Relaxed surfaces of Ba11CsTh4Zn8Au24 (P6mm)

Miller indices refer to the conventional cell with roughly a = 9.4 Å, c = 16.9 Å. A slab's termination, or an adsorbate's site, needn't be the most stable one. Unless it was free, the lattice is the bulk crystal's, which may come from another functional.

A (10-10) slab with Ba10Cs6 beyond the crystal's formula (Au96Ba54Cs10Th16Zn32), relaxed in r2SCAN:
208
Lattice="9.4262 0 0 0 33.8547 0 0 0 32.7067" pbc="T T F"
Cs 4.713 8.543 7.323
Cs 0 8.495 7.772
Cs 0 21.372 7.909
Cs 0 4.333 8.03
Ba 4.713 0.008 8.224
Ba 4.713 16.978 8.222
Ba 4.713 29.471 8.234
Ba 4.713 21.418 8.322
Ba 4.713 12.63 8.409
Ba 4.713 4.394 8.507
Ba 0 16.98 8.517
Th 4.713 25.459 8.504
Ba 0 29.44 8.532
Ba 0 33.828 8.527
Ba 0 12.663 8.592
Th 0 25.459 8.735
Au 2.453 23.768 9.445
Au 6.973 23.768 9.445
Au 2.436 27.185 9.384
Au 6.99 27.185 9.384
Au 2.466 14.839 9.548
Au 6.961 14.839 9.548
Au 2.47 31.689 9.501
Au 6.956 31.689 9.501
Au 2.483 2.104 9.605
Au 6.944 2.104 9.605
Au 2.485 19.098 9.551
Au 6.941 19.098 9.551
Au 2.464 6.592 9.73
Au 6.962 6.592 9.73
Au 2.453 10.501 9.684
Au 6.974 10.501 9.684
Zn 4.713 7.146 10.761
Zn 4.713 9.953 10.76
Zn 4.713 2.104 10.93
Zn 4.713 14.907 10.903
Zn 4.713 19.118 10.874
Zn 4.713 23.704 10.907
Zn 4.713 27.168 10.89
Zn 4.713 31.76 10.857
Au 0 19.151 11.023
Au 0 2.175 11.057
Au 0 6.75 11.053
Au 0 10.321 11.06
Au 0 14.797 11.094
Au 0 23.754 11.109
Au 0 27.174 11.099
Au 0 31.665 11.054
Th 2.29 8.545 12.227
Th 7.136 8.545 12.227
Th 2.41 25.474 12.214
Th 7.016 25.474 12.214
Ba 2.396 4.449 12.347
Ba 7.031 4.449 12.347
Ba 2.352 16.984 12.285
Ba 7.074 16.984 12.285
Ba 2.372 21.41 12.266
Ba 7.055 21.41 12.266
Ba 2.404 29.474 12.299
Ba 7.023 29.474 12.299
Ba 2.35 33.846 12.288
Ba 7.076 33.846 12.288
Ba 2.406 12.579 12.356
Ba 7.02 12.579 12.356
Au 4.713 7.002 13.44
Au 4.713 2.122 13.515
Au 4.713 10.135 13.453
Au 4.713 14.808 13.514
Au 4.713 19.105 13.474
Au 4.713 23.847 13.511
Au 4.713 27.16 13.516
Au 4.713 31.691 13.482
Zn 0 2.249 13.641
Zn 0 19.207 13.619
Zn 0 6.864 13.653
Zn 0 10.162 13.665
Zn 0 14.8 13.678
Zn 0 23.773 13.66
Zn 0 27.105 13.662
Zn 0 31.682 13.653
Au 2.229 2.131 14.933
Au 7.198 2.131 14.933
Au 2.271 6.964 14.928
Au 7.155 6.964 14.928
Au 2.291 10.189 14.935
Au 7.135 10.189 14.935
Au 2.262 14.792 14.946
Au 7.165 14.792 14.946
Au 2.229 19.106 14.926
Au 7.197 19.106 14.926
Au 2.263 23.885 14.917
Au 7.164 23.885 14.917
Au 2.278 27.124 14.927
Au 7.148 27.124 14.927
Au 2.26 31.678 14.939
Au 7.167 31.678 14.939
Ba 0 -0.001 16.353
Ba 4.713 0.002 16.353
Ba 0 4.485 16.353
Cs 4.713 4.484 16.353
Th 4.713 8.536 16.353
Th 0 8.553 16.353
Ba 0 12.546 16.353
Ba 4.713 12.536 16.353
Ba 0 16.981 16.353
Ba 4.713 16.992 16.353
Ba 0 21.42 16.353
Cs 4.713 21.408 16.353
Th 0 25.477 16.353
Th 4.713 25.482 16.353
Ba 0 29.463 16.353
Ba 4.713 29.48 16.353
Au 2.229 2.131 17.774
Au 7.198 2.131 17.774
Au 2.271 6.964 17.779
Au 7.155 6.964 17.779
Au 2.291 10.189 17.771
Au 7.135 10.189 17.771
Au 2.262 14.792 17.761
Au 7.165 14.792 17.761
Au 2.229 19.106 17.781
Au 7.197 19.106 17.781
Au 2.263 23.885 17.789
Au 7.164 23.885 17.789
Au 2.278 27.124 17.78
Au 7.148 27.124 17.78
Au 2.26 31.678 17.768
Au 7.167 31.678 17.768
Zn 0 10.162 19.042
Zn 0 14.8 19.029
Zn 0 23.773 19.047
Zn 0 27.105 19.044
Zn 0 2.249 19.065
Zn 0 6.864 19.054
Zn 0 19.207 19.087
Zn 0 31.682 19.054
Au 4.713 2.122 19.192
Au 4.713 14.808 19.192
Au 4.713 19.105 19.233
Au 4.713 23.847 19.195
Au 4.713 27.16 19.191
Au 4.713 31.691 19.224
Au 4.713 7.002 19.267
Au 4.713 10.135 19.254
Ba 2.396 4.449 20.36
Ba 7.031 4.449 20.36
Ba 2.406 12.579 20.351
Ba 7.02 12.579 20.351
Ba 2.352 16.984 20.421
Ba 7.074 16.984 20.421
Ba 2.372 21.41 20.44
Ba 7.055 21.41 20.44
Ba 2.404 29.474 20.408
Ba 7.023 29.474 20.408
Ba 2.35 33.846 20.419
Ba 7.076 33.846 20.419
Th 2.29 8.545 20.48
Th 7.136 8.545 20.48
Th 2.41 25.474 20.493
Th 7.016 25.474 20.493
Au 0 10.321 21.647
Au 0 14.797 21.613
Au 0 23.754 21.598
Au 0 27.174 21.608
Au 0 2.175 21.65
Au 0 6.75 21.653
Au 0 19.151 21.684
Au 0 31.665 21.652
Zn 4.713 2.104 21.777
Zn 4.713 14.907 21.804
Zn 4.713 19.118 21.833
Zn 4.713 23.704 21.799
Zn 4.713 27.168 21.816
Zn 4.713 31.76 21.85
Zn 4.713 7.146 21.946
Zn 4.713 9.953 21.946
Au 2.464 6.592 22.977
Au 6.962 6.592 22.977
Au 2.453 10.501 23.022
Au 6.974 10.501 23.022
Au 2.483 2.104 23.102
Au 6.944 2.104 23.102
Au 2.466 14.839 23.159
Au 6.961 14.839 23.159
Au 2.485 19.098 23.156
Au 6.941 19.098 23.156
Au 2.47 31.689 23.206
Au 6.956 31.689 23.206
Au 2.453 23.768 23.262
Au 6.973 23.768 23.262
Au 2.436 27.185 23.323
Au 6.99 27.185 23.323
Th 0 25.459 23.972
Ba 0 12.663 24.114
Ba 4.713 4.394 24.199
Ba 0 16.98 24.189
Th 4.713 25.459 24.202
Ba 0 29.44 24.175
Ba 0 33.828 24.18
Ba 4.713 12.63 24.298
Ba 4.713 21.418 24.384
Ba 4.713 0.008 24.483
Ba 4.713 16.978 24.485
Ba 4.713 29.471 24.472
Cs 0 4.333 24.677
Cs 0 21.372 24.798
Cs 0 8.495 24.935
Cs 4.713 8.543 25.383

A (10-10) slab with Ba10Cs6 beyond the crystal's formula (Au96Ba54Cs10Th16Zn32), relaxed in r2SCAN:
208
Lattice="16.9274 0 0 0 18.8525 0 0 0 32.7067" pbc="T T F"
Cs 8.549 4.845 7.181
Cs 8.494 18.814 7.589
Cs 4.421 9.428 7.96
Cs 4.395 18.84 8.022
Ba 0.027 4.712 8.224
Ba 0.029 14.128 8.234
Ba 12.58 14.103 8.234
Ba 4.46 14.086 8.326
Ba 12.564 4.751 8.411
Ba 4.455 4.773 8.505
Ba 0.012 9.431 8.529
Ba 0.006 18.845 8.518
Ba 12.546 9.437 8.566
Th 8.543 14.098 8.572
Ba 12.583 18.818 8.582
Th 8.547 9.527 8.788
Au 10.31 11.875 9.417
Au 14.785 2.472 9.535
Au 14.8 6.968 9.53
Au 10.266 7.097 9.533
Au 6.799 11.886 9.466
Au 14.793 11.886 9.516
Au 10.381 16.285 9.509
Au 14.782 16.367 9.511
Au 2.147 2.493 9.586
Au 2.13 6.955 9.591
Au 6.858 7.081 9.595
Au 2.145 11.9 9.565
Au 6.724 16.278 9.562
Au 2.154 16.353 9.559
Au 6.643 2.472 9.722
Au 10.45 2.459 9.681
Zn 7.121 4.782 10.717
Zn 9.946 4.787 10.702
Zn 2.123 4.724 10.914
Zn 14.892 4.721 10.888
Zn 2.193 14.127 10.883
Zn 14.835 14.127 10.866
Zn 6.749 14.067 10.971
Zn 10.262 14.071 10.963
Au 2.187 18.844 11.024
Au 6.829 18.766 10.952
Au 10.242 18.763 10.966
Au 2.2 9.431 11.053
Au 14.762 9.426 11.083
Au 14.772 18.844 11.061
Au 6.802 9.51 11.177
Au 10.275 9.506 11.174
Th 8.545 2.331 12.169
Th 8.544 16.434 12.167
Ba 0.022 2.354 12.28
Ba 4.467 2.381 12.292
Ba 12.559 2.401 12.308
Ba 12.55 7.026 12.33
Ba 0.023 7.088 12.302
Ba 4.485 7.054 12.312
Th 8.548 7.138 12.287
Ba 0.024 11.777 12.287
Ba 4.457 11.794 12.326
Th 8.547 11.802 12.31
Ba 12.562 16.447 12.313
Ba 0.025 16.479 12.268
Ba 4.463 16.474 12.282
Ba 12.571 11.819 12.351
Au 6.973 4.731 13.416
Au 10.143 4.731 13.423
Zn 6.897 0.002 13.543
Au 2.15 4.721 13.501
Au 14.78 4.72 13.5
Au 2.157 14.131 13.48
Au 14.786 14.131 13.489
Zn 2.274 9.427 13.646
Au 6.926 14.114 13.554
Au 10.233 14.114 13.568
Zn 2.255 18.848 13.613
Zn 14.788 18.849 13.649
Zn 10.137 18.851 13.562
Zn 6.818 9.422 13.746
Zn 14.766 9.426 13.677
Zn 10.204 9.419 13.753
Au 2.153 2.227 14.915
Au 6.959 2.271 14.862
Au 10.188 2.29 14.871
Au 14.771 2.26 14.928
Au 2.162 7.2 14.943
Au 2.151 11.655 14.947
Au 2.151 16.618 14.911
Au 6.968 16.618 14.861
Au 10.19 16.601 14.873
Au 14.782 16.588 14.926
Au 6.958 7.131 14.977
Au 10.198 7.108 14.985
Au 14.762 7.166 14.954
Au 6.955 11.677 14.993
Au 10.208 11.693 15
Au 14.779 11.685 14.959
Ba 0.026 0 16.345
Ba 4.489 0.003 16.3
Th 8.553 0.038 16.276
Ba 12.544 0.013 16.305
Ba 0.031 4.713 16.353
Cs 4.484 4.713 16.353
Th 8.539 4.713 16.353
Ba 12.538 4.713 16.353
Ba 0.026 9.426 16.361
Ba 4.489 9.423 16.407
Th 8.553 9.388 16.431
Ba 12.544 9.414 16.401
Ba 0.038 14.139 16.353
Cs 4.469 14.139 16.353
Th 8.544 14.139 16.353
Ba 12.566 14.139 16.353
Au 6.958 2.295 17.73
Au 10.198 2.318 17.721
Au 6.955 16.602 17.714
Au 10.208 16.586 17.706
Au 14.779 16.594 17.748
Au 2.162 2.226 17.764
Au 14.762 2.26 17.753
Au 10.188 7.136 17.835
Au 2.153 7.199 17.792
Au 6.959 7.155 17.845
Au 14.771 7.166 17.778
Au 2.151 11.661 17.796
Au 6.968 11.661 17.846
Au 10.19 11.678 17.834
Au 14.782 11.691 17.781
Au 2.151 16.624 17.76
Zn 6.818 0.005 18.96
Zn 10.204 0.007 18.954
Zn 14.766 0.001 19.029
Zn 2.274 -0.001 19.06
Zn 2.255 9.431 19.094
Zn 10.137 9.428 19.145
Zn 14.788 9.43 19.057
Au 10.233 14.165 19.138
Au 2.15 4.705 19.205
Au 14.78 4.706 19.207
Zn 6.897 9.424 19.164
Au 2.157 14.147 19.227
Au 14.786 14.148 19.218
Au 6.926 14.164 19.153
Au 6.973 4.695 19.29
Au 10.143 4.695 19.283
Ba 0.023 2.338 20.404
Th 8.548 2.288 20.419
Ba 4.485 2.372 20.394
Ba 12.55 2.401 20.377
Ba 4.467 7.045 20.415
Ba 12.559 7.026 20.398
Ba 0.022 7.072 20.426
Ba 0.025 11.8 20.439
Ba 4.463 11.804 20.424
Ba 12.562 11.832 20.394
Ba 0.024 16.501 20.42
Ba 4.457 16.485 20.381
Th 8.547 16.477 20.397
Ba 12.571 16.46 20.356
Th 8.545 7.095 20.538
Th 8.544 11.845 20.539
Au 6.802 18.769 21.53
Au 10.275 18.772 21.533
Au 14.762 0 21.624
Au 14.772 9.435 21.646
Au 2.187 9.435 21.683
Au 10.242 9.516 21.741
Zn 6.749 14.211 21.736
Zn 10.262 14.208 21.744
Au 2.2 18.847 21.654
Zn 2.123 4.702 21.792
Zn 14.892 4.705 21.819
Au 6.829 9.513 21.754
Zn 2.193 14.152 21.824
Zn 14.835 14.152 21.84
Zn 7.121 4.645 21.99
Zn 9.946 4.64 22.004
Au 6.643 6.954 22.984
Au 10.45 6.968 23.025
Au 6.858 2.345 23.112
Au 2.13 2.471 23.116
Au 2.147 6.934 23.121
Au 2.154 11.926 23.148
Au 6.724 12.001 23.145
Au 2.145 16.379 23.142
Au 10.266 2.329 23.174
Au 14.8 2.458 23.176
Au 14.785 6.955 23.172
Au 14.782 11.911 23.195
Au 10.381 11.993 23.198
Au 6.799 16.393 23.241
Au 14.793 16.393 23.191
Au 10.31 16.404 23.29
Th 8.547 18.752 23.919
Ba 12.583 9.461 24.124
Th 8.543 14.181 24.135
Ba 12.546 18.842 24.141
Ba 4.455 4.654 24.202
Ba 0.006 9.433 24.188
Ba 0.012 18.848 24.178
Ba 12.564 4.675 24.296
Ba 4.46 14.193 24.38
Ba 0.027 4.715 24.483
Ba 0.029 14.151 24.473
Ba 12.58 14.176 24.473
Cs 4.421 -0.001 24.747
Cs 4.395 9.439 24.685
Cs 8.494 9.465 25.118
Cs 8.549 4.581 25.525

A (10-10) slab with Ba7Cs beyond the crystal's formula (Au48Ba29Cs3Th8Zn16), relaxed in r2SCAN:
104
Lattice="9.4262 0 0 0 16.9274 0 0 0 32.7067" pbc="T T F"
Ba 4.713 8.548 7.764
Cs 0 4.438 7.973
Ba 4.713 0.029 8.209
Ba 4.713 12.596 8.331
Ba 4.713 4.432 8.426
Ba 0 0.009 8.518
Ba 0 12.532 8.547
Th 0 8.551 8.763
Au 2.422 10.268 9.446
Au 7.004 10.268 9.446
Au 2.447 6.866 9.519
Au 6.979 6.866 9.519
Au 2.468 14.795 9.511
Au 6.959 14.795 9.511
Au 2.483 2.135 9.567
Au 6.943 2.135 9.567
Zn 4.713 6.904 10.792
Zn 4.713 10.116 10.755
Zn 4.713 2.124 10.894
Zn 4.713 14.896 10.872
Au 0 2.195 11.034
Au 0 6.825 11.139
Au 0 10.266 11.134
Au 0 14.756 11.062
Th 2.354 8.548 12.237
Th 7.072 8.548 12.237
Ba 2.343 0.022 12.286
Ba 7.083 0.022 12.286
Ba 2.393 4.474 12.284
Ba 7.034 4.474 12.284
Ba 2.421 12.556 12.305
Ba 7.005 12.556 12.305
Au 4.713 10.176 13.447
Au 4.713 2.148 13.488
Au 4.713 6.946 13.455
Au 4.713 14.79 13.492
Zn 0 2.293 13.622
Zn 0 6.761 13.695
Zn 0 10.245 13.701
Zn 0 14.746 13.653
Au 2.228 2.151 14.926
Au 7.198 2.151 14.926
Au 2.274 6.961 14.923
Au 7.152 6.961 14.923
Au 2.297 10.197 14.932
Au 7.129 10.197 14.932
Au 2.26 14.769 14.939
Au 7.167 14.769 14.939
Ba 0 0.02 16.353
Ba 4.713 0.032 16.353
Ba 0 4.466 16.353
Cs 4.713 4.475 16.353
Th 0 8.544 16.353
Th 4.713 8.546 16.353
Ba 0 12.553 16.353
Ba 4.713 12.551 16.353
Au 2.228 2.151 17.78
Au 7.198 2.151 17.78
Au 2.274 6.961 17.784
Au 7.152 6.961 17.784
Au 2.297 10.197 17.774
Au 7.129 10.197 17.774
Au 2.26 14.769 17.768
Au 7.167 14.769 17.768
Zn 0 6.761 19.012
Zn 0 10.245 19.006
Zn 0 2.293 19.084
Zn 0 14.746 19.053
Au 4.713 2.148 19.219
Au 4.713 14.79 19.215
Au 4.713 6.946 19.252
Au 4.713 10.176 19.26
Ba 2.343 0.022 20.421
Ba 7.083 0.022 20.421
Ba 2.393 4.474 20.423
Ba 7.034 4.474 20.423
Ba 2.421 12.556 20.402
Ba 7.005 12.556 20.402
Th 2.354 8.548 20.47
Th 7.072 8.548 20.47
Au 0 6.825 21.568
Au 0 10.266 21.573
Au 0 14.756 21.645
Au 0 2.195 21.673
Zn 4.713 2.124 21.812
Zn 4.713 14.896 21.835
Zn 4.713 6.904 21.914
Zn 4.713 10.116 21.952
Au 2.483 2.135 23.139
Au 6.943 2.135 23.139
Au 2.447 6.866 23.188
Au 6.979 6.866 23.188
Au 2.468 14.795 23.195
Au 6.959 14.795 23.195
Au 2.422 10.268 23.261
Au 7.004 10.268 23.261
Th 0 8.551 23.944
Ba 0 0.009 24.189
Ba 0 12.532 24.159
Ba 4.713 4.432 24.281
Ba 4.713 12.596 24.376
Ba 4.713 0.029 24.497
Cs 0 4.438 24.734
Ba 4.713 8.548 24.942

A (10-10) slab with Ba7Cs beyond the crystal's formula (Au48Ba29Cs3Th8Zn16), relaxed in r2SCAN:
104
Lattice="9.4262 0 0 0 16.9274 0 0 0 32.7067" pbc="T T F"
Cs 0 4.361 7.96
Ba 4.713 0.026 8.245
Ba 0 8.507 8.161
Ba 4.713 12.564 8.246
Ba 4.713 4.463 8.333
Ba 0 0.008 8.521
Ba 0 12.579 8.581
Th 4.713 8.537 8.654
Au 2.489 10.354 9.503
Au 6.937 10.354 9.503
Au 2.471 14.781 9.518
Au 6.955 14.781 9.518
Au 2.487 2.148 9.565
Au 6.939 2.148 9.565
Au 2.501 6.736 9.557
Au 6.925 6.736 9.557
Zn 4.713 2.233 10.888
Zn 4.713 14.799 10.871
Au 0 2.188 11.032
Zn 4.713 6.699 11.002
Au 0 6.807 11.013
Au 0 10.256 11.02
Zn 4.713 10.302 10.995
Au 0 14.779 11.07
Th 2.382 8.544 12.195
Th 7.045 8.544 12.195
Ba 2.372 0.026 12.273
Ba 7.054 0.026 12.273
Ba 2.345 4.461 12.305
Ba 7.082 4.461 12.305
Ba 2.375 12.563 12.339
Ba 7.051 12.563 12.339
Au 4.713 2.17 13.482
Au 4.713 14.775 13.489
Zn 0 2.232 13.628
Zn 0 6.92 13.599
Au 4.713 6.948 13.564
Zn 0 10.116 13.614
Au 4.713 10.23 13.581
Zn 0 14.811 13.665
Au 2.231 2.155 14.928
Au 7.196 2.155 14.928
Au 2.242 6.968 14.917
Au 7.184 6.968 14.917
Au 2.256 10.198 14.927
Au 7.17 10.198 14.927
Au 2.261 14.785 14.942
Au 7.165 14.785 14.942
Ba 0 0.034 16.353
Ba 4.713 0.041 16.353
Ba 0 4.499 16.353
Cs 4.713 4.483 16.353
Th 0 8.559 16.353
Th 4.713 8.55 16.353
Ba 0 12.55 16.353
Ba 4.713 12.565 16.353
Au 2.231 2.155 17.779
Au 7.196 2.155 17.779
Au 2.242 6.968 17.79
Au 7.184 6.968 17.79
Au 2.256 10.198 17.779
Au 7.17 10.198 17.779
Au 2.261 14.785 17.765
Au 7.165 14.785 17.765
Zn 0 14.811 19.042
Zn 0 2.232 19.079
Zn 0 6.92 19.107
Au 4.713 6.948 19.143
Zn 0 10.116 19.092
Au 4.713 10.23 19.126
Au 4.713 2.17 19.224
Au 4.713 14.775 19.217
Ba 2.372 0.026 20.433
Ba 7.054 0.026 20.433
Ba 2.345 4.461 20.402
Ba 7.082 4.461 20.402
Ba 2.375 12.563 20.367
Ba 7.051 12.563 20.367
Th 2.382 8.544 20.512
Th 7.045 8.544 20.512
Au 0 14.779 21.636
Au 0 2.188 21.674
Zn 4.713 6.699 21.705
Au 0 6.807 21.694
Au 0 10.256 21.687
Zn 4.713 10.302 21.711
Zn 4.713 2.233 21.819
Zn 4.713 14.799 21.836
Au 2.487 2.148 23.142
Au 6.939 2.148 23.142
Au 2.501 6.736 23.149
Au 6.925 6.736 23.149
Au 2.489 10.354 23.203
Au 6.937 10.354 23.203
Au 2.471 14.781 23.189
Au 6.955 14.781 23.189
Th 4.713 8.537 24.053
Ba 0 12.579 24.126
Ba 0 0.008 24.186
Ba 4.713 4.463 24.374
Ba 4.713 0.026 24.462
Ba 0 8.507 24.546
Ba 4.713 12.564 24.46
Cs 0 4.361 24.747

A (10-10) slab with Au24Ba21CsTh2Zn8 beyond the crystal's formula (Au48Ba32Cs2Th6Zn16), relaxed in r2SCAN:
104
Lattice="9.4262 0 0 0 16.9274 0 0 0 32.7067" pbc="T T F"
Ba 2.453 8.534 7.912
Ba 6.974 8.534 7.912
Ba 2.438 0.01 8.292
Ba 6.988 0.01 8.292
Ba 2.451 4.441 8.546
Ba 6.975 4.441 8.546
Ba 2.43 12.588 8.453
Ba 6.996 12.588 8.453
Au 4.713 2.115 9.378
Zn 0 2.173 9.431
Zn 0 6.728 9.433
Zn 0 10.306 9.433
Au 4.713 14.807 9.436
Au 4.713 6.76 9.471
Au 4.713 10.385 9.526
Zn 0 14.832 9.451
Au 2.194 2.093 10.847
Au 7.233 2.093 10.847
Au 2.215 6.952 10.816
Au 7.211 6.952 10.816
Au 2.223 10.197 10.826
Au 7.203 10.197 10.826
Au 2.221 14.816 10.852
Au 7.205 14.816 10.852
Th 4.713 8.546 12.234
Th 0 8.552 12.231
Ba 0 0.011 12.292
Ba 4.713 0.022 12.301
Ba 0 4.472 12.316
Cs 4.713 4.46 12.35
Ba 0 12.557 12.298
Ba 4.713 12.547 12.368
Au 2.239 2.151 13.718
Au 7.187 2.151 13.718
Au 2.267 6.968 13.68
Au 7.16 6.968 13.68
Au 2.283 10.184 13.67
Au 7.143 10.184 13.67
Au 2.258 14.754 13.698
Au 7.168 14.754 13.698
Zn 0 2.226 14.999
Zn 0 6.849 14.975
Zn 0 10.183 14.97
Zn 0 14.797 14.994
Au 4.713 2.153 15.147
Au 4.713 6.943 15.122
Au 4.713 10.205 15.107
Au 4.713 14.756 15.128
Ba 2.357 0.011 16.353
Ba 7.07 0.011 16.353
Ba 2.357 4.485 16.353
Ba 7.07 4.485 16.353
Th 2.357 8.557 16.353
Th 7.07 8.557 16.353
Ba 2.357 12.541 16.353
Ba 7.07 12.541 16.353
Au 0 2.153 17.56
Au 0 6.943 17.585
Au 0 10.205 17.6
Au 0 14.756 17.579
Zn 4.713 2.226 17.708
Zn 4.713 6.849 17.732
Zn 4.713 10.183 17.737
Zn 4.713 14.797 17.712
Au 2.474 2.151 18.989
Au 6.952 2.151 18.989
Au 2.446 6.968 19.027
Au 6.98 6.968 19.027
Au 2.43 10.184 19.037
Au 6.996 10.184 19.037
Au 2.455 14.754 19.009
Au 6.972 14.754 19.009
Ba 0 12.547 20.338
Ba 0 0.022 20.406
Ba 4.713 0.011 20.414
Cs 0 4.46 20.357
Ba 4.713 4.472 20.39
Ba 4.713 12.557 20.409
Th 0 8.546 20.473
Th 4.713 8.552 20.475
Au 2.52 2.093 21.86
Au 6.907 2.093 21.86
Au 2.498 6.952 21.89
Au 6.928 6.952 21.89
Au 2.49 10.197 21.881
Au 6.936 10.197 21.881
Au 2.492 14.816 21.854
Au 6.934 14.816 21.854
Au 0 6.76 23.236
Au 0 10.385 23.181
Au 0 2.115 23.329
Zn 4.713 2.173 23.276
Zn 4.713 6.728 23.273
Zn 4.713 10.306 23.273
Au 0 14.807 23.27
Zn 4.713 14.832 23.256
Ba 2.262 4.441 24.161
Ba 7.165 4.441 24.161
Ba 2.283 12.588 24.254
Ba 7.143 12.588 24.254
Ba 2.275 0.01 24.414
Ba 7.151 0.01 24.414
Ba 2.261 8.534 24.795
Ba 7.166 8.534 24.795

A (10-10) slab with Au24Ba6Cs12Th6Zn8 beyond the crystal's formula (Au48Ba17Cs13Th10Zn16), relaxed in r2SCAN:
104
Lattice="9.4262 0 0 0 16.9274 0 0 0 32.7067" pbc="T T F"
Cs 4.713 0.05 7.817
Cs 4.713 4.414 7.79
Cs 4.713 12.596 7.779
Cs 0 4.468 8.036
Cs 0 12.549 8.026
Cs 0 0.054 8.082
Th 4.713 8.503 8.455
Th 0 8.504 8.733
Au 2.445 6.89 9.485
Au 6.981 6.89 9.485
Au 2.444 10.122 9.472
Au 6.982 10.122 9.472
Au 2.435 2.225 9.698
Au 6.991 2.225 9.698
Au 2.441 14.8 9.675
Au 6.985 14.8 9.675
Zn 4.713 2.163 10.821
Zn 4.713 14.862 10.824
Zn 4.713 6.824 10.888
Zn 4.713 10.177 10.893
Au 0 2.265 11.079
Au 0 6.817 11.139
Au 0 10.206 11.129
Au 0 14.757 11.067
Ba 2.342 0.031 12.243
Ba 7.084 0.031 12.243
Ba 2.382 12.557 12.235
Ba 7.045 12.557 12.235
Ba 2.388 4.463 12.266
Ba 7.038 4.463 12.266
Th 2.384 8.536 12.261
Th 7.042 8.536 12.261
Au 4.713 2.135 13.436
Au 4.713 6.916 13.5
Au 4.713 10.238 13.51
Au 4.713 14.784 13.451
Zn 0 2.246 13.651
Zn 0 6.803 13.689
Zn 0 10.225 13.69
Zn 0 14.789 13.653
Au 2.244 2.141 14.917
Au 7.182 2.141 14.917
Au 2.268 6.949 14.929
Au 7.159 6.949 14.929
Au 2.286 10.224 14.933
Au 7.14 10.224 14.933
Au 2.268 14.775 14.924
Au 7.159 14.775 14.924
Ba 0 0.017 16.353
Ba 4.713 0.027 16.353
Ba 0 4.46 16.353
Cs 4.713 4.458 16.353
Th 0 8.566 16.353
Th 4.713 8.56 16.353
Ba 0 12.581 16.353
Ba 4.713 12.58 16.353
Au 2.244 2.141 17.79
Au 7.182 2.141 17.79
Au 2.268 6.949 17.778
Au 7.159 6.949 17.778
Au 2.286 10.224 17.773
Au 7.14 10.224 17.773
Au 2.268 14.775 17.782
Au 7.159 14.775 17.782
Zn 0 6.803 19.018
Zn 0 10.225 19.016
Zn 0 2.246 19.056
Zn 0 14.789 19.054
Au 4.713 6.916 19.206
Au 4.713 10.238 19.197
Au 4.713 2.135 19.271
Au 4.713 14.784 19.256
Ba 2.388 4.463 20.441
Ba 7.038 4.463 20.441
Th 2.384 8.536 20.446
Th 7.042 8.536 20.446
Ba 2.342 0.031 20.464
Ba 7.084 0.031 20.464
Ba 2.382 12.557 20.472
Ba 7.045 12.557 20.472
Au 0 2.265 21.628
Au 0 6.817 21.567
Au 0 10.206 21.578
Au 0 14.757 21.64
Zn 4.713 6.824 21.819
Zn 4.713 10.177 21.814
Zn 4.713 2.163 21.886
Zn 4.713 14.862 21.882
Au 2.435 2.225 23.009
Au 6.991 2.225 23.009
Au 2.441 14.8 23.032
Au 6.985 14.8 23.032
Au 2.445 6.89 23.222
Au 6.981 6.89 23.222
Au 2.444 10.122 23.235
Au 6.982 10.122 23.235
Th 0 8.504 23.974
Th 4.713 8.503 24.252
Cs 0 0.054 24.624
Cs 0 4.468 24.671
Cs 0 12.549 24.681
Cs 4.713 0.05 24.889
Cs 4.713 4.414 24.917
Cs 4.713 12.596 24.928
